Relaxed surfaces of Hf5TaC4 (C2/m)

Miller indices refer to the conventional cell with roughly a = 14.1 Å, b = 3.2 Å, c = 6.5 Å, beta = 103.2°. A slab's termination, or an adsorbate's site, needn't be the most stable one. Unless it was free, the lattice is the bulk crystal's, which may come from another functional.

A (11-2) slab (20 C, 25 Hf and 5 Ta atoms), relaxed in r2SCAN:
50
Lattice="7.1867 0 0 3.0246 8.7116 0 0 0 24.3562" pbc="T T F"
C 8.71 4.397 7.509
C 4.379 5.829 7.528
C 7.33 7.288 7.497
Hf 5.066 0.625 7.626
Hf 3.615 3.797 7.601
Hf 6.615 5.211 7.552
Hf 5.078 7.91 7.649
C 10.162 8.71 7.569
Hf 7.928 2.209 7.723
Ta 9.442 6.542 7.796
C 5.015 0.751 9.845
Hf 7.298 7.32 9.839
Ta 7.154 0.002 9.936
Hf 2.827 1.401 9.922
C 7.874 2.181 9.885
Hf 5.752 2.864 9.901
Hf 8.68 4.382 9.926
Hf 4.418 5.847 9.87
C 9.451 6.558 9.881
C 5.129 7.994 9.877
Hf 5.035 0.805 12.106
Hf 5.126 8.07 12.123
C 7.172 0.043 12.151
C 2.849 1.465 12.193
Ta 7.894 2.198 12.178
C 5.753 2.931 12.164
C 8.616 4.354 12.205
Hf 6.5 5.038 12.233
Hf 9.406 6.554 12.178
Hf 3.567 3.592 12.251
Hf 7.109 0.014 14.43
Hf 5.775 2.996 14.434
Ta 8.634 4.395 14.42
Hf 2.849 1.532 14.455
C 7.914 2.215 14.471
C 3.586 3.646 14.511
C 6.498 5.114 14.479
Hf 4.328 5.788 14.517
C 9.362 6.55 14.475
Hf 7.208 7.261 14.486
Hf 7.86 2.188 16.633
Ta 9.37 6.566 16.561
Hf 3.536 3.772 16.731
Hf 6.548 5.198 16.707
C 7.079 0 16.847
Hf 4.987 0.599 16.755
C 8.651 4.398 16.787
C 7.247 7.279 16.829
Hf 5.011 7.897 16.804
C 4.296 5.82 16.86

A (100) slab (8 C, 10 Hf and 2 Ta atoms), relaxed in r2SCAN:
20
Lattice="3.2611 0 0 0 6.5193 0 0 0 26.3103" pbc="T T F"
C 0 6.37 7.462
Hf 1.631 1.375 7.594
Hf 1.631 4.841 7.578
Hf 0 3.117 9.731
C 1.631 4.78 9.738
C 1.631 1.433 9.763
Ta 0 6.368 9.798
Hf 1.631 1.404 11.985
Hf 1.631 4.81 11.998
C 0 6.374 12.021
Hf 0 3.12 14.325
C 1.631 4.669 14.289
Hf 0 6.233 14.312
C 0 3.091 16.547
Ta 1.631 4.676 16.512
Hf 1.631 1.407 16.579
C 0 6.263 16.572
Hf 0 3.149 18.717
Hf 0 6.202 18.732
C 1.631 4.673 18.848

A (001) slab (16 C, 20 Hf and 4 Ta atoms), relaxed in r2SCAN:
40
Lattice="6.5223 0 0 1.6306 6.9993 0 0 0 27.6468" pbc="T T F"
Hf 0.016 0.052 7.773
Hf 1.579 2.573 8.629
Hf 4.946 2.559 8.639
C 1.603 0.437 9.098
C 4.936 0.437 9.106
Hf 3.265 5.254 9.679
Hf 6.532 5.273 9.705
C 3.263 2.962 10.038
C 6.533 2.985 10.089
Ta 3.265 0.787 10.631
Ta 6.527 0.813 10.778
C 1.636 5.593 11.211
C 4.897 5.602 11.165
Hf 1.646 3.341 11.61
Hf 4.89 3.349 11.614
C 1.635 1.153 12.233
C 4.898 1.16 12.233
Hf 3.281 5.97 12.687
Hf 6.516 5.964 12.702
Hf 3.261 1.577 13.798
Hf 6.522 1.595 13.849
Hf 4.898 4.208 14.945
Hf 1.61 4.202 14.96
C 1.626 2.019 15.414
C 4.885 2.013 15.414
Hf 3.246 6.831 16.036
Hf 6.524 6.823 16.033
C 3.256 4.578 16.435
C 6.517 4.569 16.482
Ta 3.257 2.359 16.869
Ta 6.518 2.386 17.016
C 3.251 0.187 17.558
C 6.52 0.21 17.609
Hf 4.882 4.899 17.942
Hf 1.627 4.917 17.968
C 1.658 2.735 18.549
C 4.847 2.735 18.541
Hf 1.682 0.6 19.017
Hf 4.838 0.614 19.008
Hf 3.245 3.121 19.874

A (001) slab (8 C, 10 Hf and 2 Ta atoms), relaxed in r2SCAN with the first 7 atoms held:
20
Lattice="3.2611 0 0 1.6306 6.9993 0 0 0 26.5184" pbc="T T F"
C 1.631 5.599 11.208
Hf 1.631 3.343 11.629
C 1.631 1.153 12.222
Hf 3.261 5.987 12.695
Hf 3.261 1.586 13.823
Hf 1.631 4.185 14.952
C 1.631 2.019 15.425
Hf 1.631 6.998 7.699
Hf 1.631 2.589 8.585
C 1.631 0.432 9.092
Hf 3.261 5.247 9.706
C 3.261 2.996 10.067
Ta 3.261 0.801 10.681
Hf 3.261 6.805 16.051
C 3.261 4.568 16.509
Ta 3.261 2.387 16.966
C 3.261 0.21 17.612
Hf 1.631 4.848 18.026
C 1.631 2.71 18.426
Hf 1.631 0.711 18.978

A (20-1) slab (24 C, 30 Hf and 6 Ta atoms), relaxed in r2SCAN:
60
Lattice="6.5223 0 0 1.6306 8.3239 0 0 0 30.9513" pbc="T T F"
Hf 3.21 5.686 7.669
Hf 6.58 5.688 7.668
Hf 1.634 8.282 7.832
C 1.635 4.649 8.738
C 4.896 4.688 8.697
C 3.242 7.418 8.912
C 6.547 7.417 8.911
Hf 3.278 3.747 9.988
Hf 6.512 3.714 9.968
Ta 4.898 6.469 10.168
Hf 1.625 0.827 10.286
Hf 4.901 0.83 10.284
Ta 1.63 6.397 10.302
C 3.258 5.445 11.443
C 6.528 5.434 11.432
C 1.632 8.226 11.536
C 4.893 8.24 11.501
Hf 4.894 4.464 12.729
Hf 1.628 4.452 12.758
Hf 3.274 7.305 12.773
Hf 6.512 7.303 12.769
Hf 3.262 1.693 12.918
Hf 6.523 1.687 12.934
C 1.633 0.795 14.212
C 4.89 0.794 14.211
C 3.262 3.583 14.165
C 6.521 3.584 14.164
Ta 1.629 2.662 15.481
Ta 4.893 2.669 15.47
Hf 3.259 5.364 15.465
Hf 6.522 5.37 15.464
Hf 1.631 8.285 15.488
Hf 4.894 8.292 15.487
C 1.632 4.538 16.741
C 4.889 4.536 16.739
C 3.26 1.748 16.787
C 6.524 1.747 16.788
Hf 3.26 3.638 18.034
Hf 6.522 3.645 18.017
Hf 1.628 0.867 18.222
Hf 4.894 0.879 18.193
Hf 4.879 6.35 18.178
Hf 1.641 6.352 18.182
C 6.521 5.429 19.415
C 3.26 5.415 19.451
C 1.625 8.221 19.519
C 4.895 8.211 19.508
Ta 6.523 7.258 20.65
Hf 1.621 4.501 20.667
Hf 4.897 4.504 20.665
Ta 3.255 7.187 20.783
Hf 3.244 1.584 20.963
Hf 6.533 1.617 20.984
C 1.606 6.238 22.04
C 4.911 6.237 22.039
C 4.887 0.682 22.213
C 1.627 0.643 22.254
Hf 6.519 5.373 23.119
Hf 1.572 7.967 23.283
Hf 4.942 7.969 23.283

A (112) slab (20 C, 25 Hf and 5 Ta atoms), relaxed in r2SCAN:
50
Lattice="7.1867 0 0 0.065 9.2215 0 0 0 25.2746" pbc="T T F"
C 3.75 0.043 7.529
Hf 3.791 7.137 7.5
Hf 3.724 2.205 7.607
C 5.786 6.989 8.215
C 5.692 2.308 8.29
Hf 5.7 4.659 8.443
Ta 5.662 0.014 8.539
C 0.586 0.011 9.02
Hf 0.643 7.046 8.979
Hf 0.566 2.217 9.064
Hf 2.764 0.034 9.572
C 2.809 2.369 9.589
Hf 2.823 4.62 9.678
C 4.928 0.031 10.479
Ta 4.934 2.314 10.511
C 4.921 4.618 10.472
Hf 4.98 6.944 10.536
Hf 7.097 0.065 11.206
C 7.081 2.322 11.182
Hf 7.062 4.578 11.25
Hf 2.101 2.408 11.787
C 2.06 4.655 11.853
Hf 2.045 6.891 11.971
Hf 4.162 0.026 12.637
C 4.215 2.353 12.608
Ta 4.195 4.636 12.637
C 4.174 6.92 12.667
Hf 6.345 2.381 13.303
C 6.329 4.618 13.422
Hf 6.288 6.864 13.487
Hf 1.327 4.695 14.025
C 1.308 6.95 14.093
Hf 1.292 9.208 14.069
Hf 3.409 2.328 14.739
C 3.396 0.02 14.795
C 3.469 4.654 14.802
Ta 3.455 6.958 14.763
Hf 5.566 4.652 15.597
Hf 5.56 0.017 15.703
C 5.58 6.904 15.685
Hf 0.637 7.055 16.211
C 0.552 0.04 16.255
Hf 0.56 2.227 16.296
Ta 2.662 0.037 16.735
Hf 2.689 4.613 16.832
C 2.697 6.965 16.985
C 2.604 2.284 17.059
C 4.574 0.008 17.746
Hf 4.666 7.068 17.668
Hf 4.599 2.136 17.775

A (20-1) slab (12 C, 15 Hf and 3 Ta atoms), relaxed in r2SCAN with the first 13 atoms held:
30
Lattice="3.2611 0 0 1.6306 8.3239 0 0 0 30.8588" pbc="T T F"
Hf 3.261 7.361 12.725
Hf 1.631 4.552 12.817
Hf 3.261 1.742 12.91
C 1.631 0.824 14.165
C 3.261 3.616 14.188
Hf 1.631 8.271 15.426
Ta 1.631 2.666 15.476
Hf 3.261 5.385 15.525
C 3.261 1.715 16.764
C 1.631 4.507 16.787
Hf 3.261 3.589 18.042
Hf 1.631 0.78 18.134
Hf 1.631 6.294 18.227
Hf 3.261 5.692 7.616
Hf 1.631 8.264 7.69
C 1.631 4.652 8.75
C 3.261 7.431 8.908
Hf 3.261 3.781 9.987
Ta 1.631 6.475 10.202
Hf 1.631 0.878 10.253
C 3.261 5.469 11.439
C 1.631 8.28 11.501
C 3.261 5.371 19.512
C 1.631 8.186 19.472
Ta 3.261 7.232 20.701
Hf 1.631 4.577 20.825
Hf 3.261 1.597 20.897
C 1.631 6.348 21.966
C 1.631 0.653 22.185
Hf 1.631 7.949 23.226

A (31-2) slab (20 C, 25 Hf and 5 Ta atoms), relaxed in r2SCAN:
50
Lattice="8.4821 0 0 3.5265 7.7771 0 0 0 25.2975" pbc="T T F"
Hf 8.793 3.203 7.519
C 7.626 4.977 7.566
Hf 6.458 6.788 7.624
C 7.2 1.993 8.208
C 4.739 5.794 8.297
Hf 8.49 0.07 8.435
Ta 6.011 3.895 8.528
Hf 5.43 0.933 8.991
C 4.209 2.76 8.966
Hf 3.054 4.639 9.04
Hf 8.413 5.482 9.611
C 7.163 7.395 9.615
Hf 2.452 1.529 9.698
C 0.597 0.373 10.49
Hf 7.859 2.362 10.531
C 6.639 4.315 10.461
Ta 5.398 6.229 10.508
Hf 4.767 3.147 11.183
C 3.563 5.068 11.176
Hf 10.867 6.969 11.223
Hf 4.206 0.031 11.805
C 3.024 1.938 11.914
Hf 1.815 3.833 12.001
Ta 1.224 0.782 12.649
Hf 7.228 4.671 12.649
C 5.996 6.659 12.598
C 8.461 2.683 12.699
Hf 4.16 5.509 13.297
C 11.433 7.404 13.384
Hf 6.724 1.533 13.492
Hf 3.589 2.373 14.074
C 2.411 4.274 14.122
Hf 9.689 6.195 14.115
C 1.851 1.192 14.808
Ta 9.059 3.113 14.789
C 7.818 5.027 14.837
Hf 6.597 6.98 14.766
Hf 8.479 0.036 15.599
C 7.294 1.947 15.683
Hf 6.043 3.859 15.687
Hf 5.5 0.632 16.307
Hf 2.92 4.703 16.258
C 10.248 6.582 16.332
Ta 8.445 5.447 16.77
Hf 2.44 1.495 16.862
C 9.717 3.548 17
C 7.256 7.349 17.09
Hf 7.999 2.554 17.674
C 6.831 4.365 17.731
Hf 5.664 6.139 17.778

A (11-1) slab (16 C, 20 Hf and 4 Ta atoms), relaxed in r2SCAN with the first 17 atoms held:
40
Lattice="7.1867 0 0 2.2847 6.9222 0 0 0 26.1524" pbc="T T F"
Hf 3.641 2.729 10.854
C 1.531 3.362 11.111
Hf 6.586 4.105 11.323
C 4.389 4.697 11.62
Ta 2.252 5.399 11.852
C 7.303 6.101 12.084
Hf 5.105 6.694 12.381
C 0.688 0.515 12.593
Hf 5.766 1.147 12.85
Hf 1.48 2.584 13.303
Hf 4.381 4.021 13.756
C 2.271 4.654 14.012
Hf 7.326 5.397 14.225
C 5.128 5.99 14.521
Ta 2.992 6.691 14.753
C 5.758 0.471 14.986
Hf 3.561 1.064 15.282
Hf 7.237 0.199 7.714
Hf 2.888 1.542 8.036
C 0.791 2.143 8.188
Hf 5.856 2.842 8.524
C 3.637 3.454 8.63
Ta 1.496 4.027 9.12
C 6.581 4.819 9.125
Hf 4.369 5.388 9.399
C 2.232 6.155 9.642
Hf 7.3 6.76 9.886
Hf 0.778 1.286 10.469
C 1.417 1.817 15.483
Hf 6.44 2.474 15.759
Hf 2.234 3.91 16.277
Hf 5.112 5.319 16.698
C 3.017 5.956 16.92
Hf 8.067 6.69 17.143
Ta 1.42 1.057 17.422
C 3.559 0.325 17.479
C 6.499 1.667 17.968
Hf 4.209 2.243 18.186
C 2.101 2.86 18.383
Hf 7.325 3.491 18.636

A (113) slab (28 C, 35 Hf and 7 Ta atoms), relaxed in r2SCAN with the first 25 atoms held:
70
Lattice="7.1867 0 0 -0.675 11.7371 0 0 0 27.423" pbc="T T F"
Hf 2.821 1.15 11.648
C 4.915 5.744 11.586
Ta 4.934 3.497 12
C 4.954 1.249 12.415
Hf -0.139 5.843 12.353
Hf 2.066 8.26 12.633
C -0.116 3.621 12.729
Hf 4.227 10.703 12.856
C 2.058 6.047 12.983
Hf 7.063 1.408 13.079
C 4.175 8.419 13.297
Hf 2.081 3.826 13.359
Ta 4.195 6.172 13.712
C 4.214 3.925 14.126
Hf 6.308 8.519 14.064
Hf 1.326 10.936 14.344
C 6.331 6.297 14.44
Hf 4.162 1.642 14.567
C 1.318 8.723 14.694
Hf 6.323 4.084 14.79
C 3.435 11.095 15.008
Hf 1.341 6.502 15.07
Ta 3.455 8.848 15.423
C 3.474 6.601 15.837
Hf 5.568 11.194 15.775
Hf 4.406 0.104 7.558
Hf 6.454 2.458 7.91
C 3.783 9.717 7.878
C 6.414 0.327 8.21
Hf 3.797 7.614 8.196
C 5.789 7.632 8.918
Ta 5.72 9.891 8.857
Hf 1.317 0.407 8.988
Hf 3.574 2.883 9.138
C 0.648 9.971 9.351
C 3.537 0.664 9.505
Hf 5.695 5.418 9.562
Hf 0.637 7.817 9.673
C 5.668 3.065 9.819
Hf 2.821 10.101 9.887
Ta 5.649 0.774 10.372
Hf 0.6 3.157 10.644
C 4.988 10.286 10.759
Hf 2.807 5.627 10.859
C 0.627 0.931 11.038
C 2.791 3.392 11.191
Hf 4.975 8.02 11.216
Hf -0.038 10.464 11.482
Hf 1.232 1.857 15.928
Hf 3.412 4.318 16.196
C 5.589 8.955 16.224
C 0.575 11.37 16.446
C 3.394 2.051 16.644
Hf 5.582 6.729 16.583
Hf 0.638 9.173 16.803
Ta 2.712 11.516 17.114
Hf 5.575 2.205 17.511
C 2.751 9.234 17.549
Hf 0.566 4.51 17.706
Hf 2.705 6.932 17.834
C 4.82 11.646 17.948
C 0.55 2.34 18.06
Hf 4.769 9.429 18.218
Hf 0.597 0.194 18.501
Ta 2.668 2.475 18.521
C 2.609 4.715 18.482
C 2.667 0.398 19.167
Hf 4.619 4.711 19.178
C 4.615 2.622 19.515
Hf 4.595 0.537 19.862
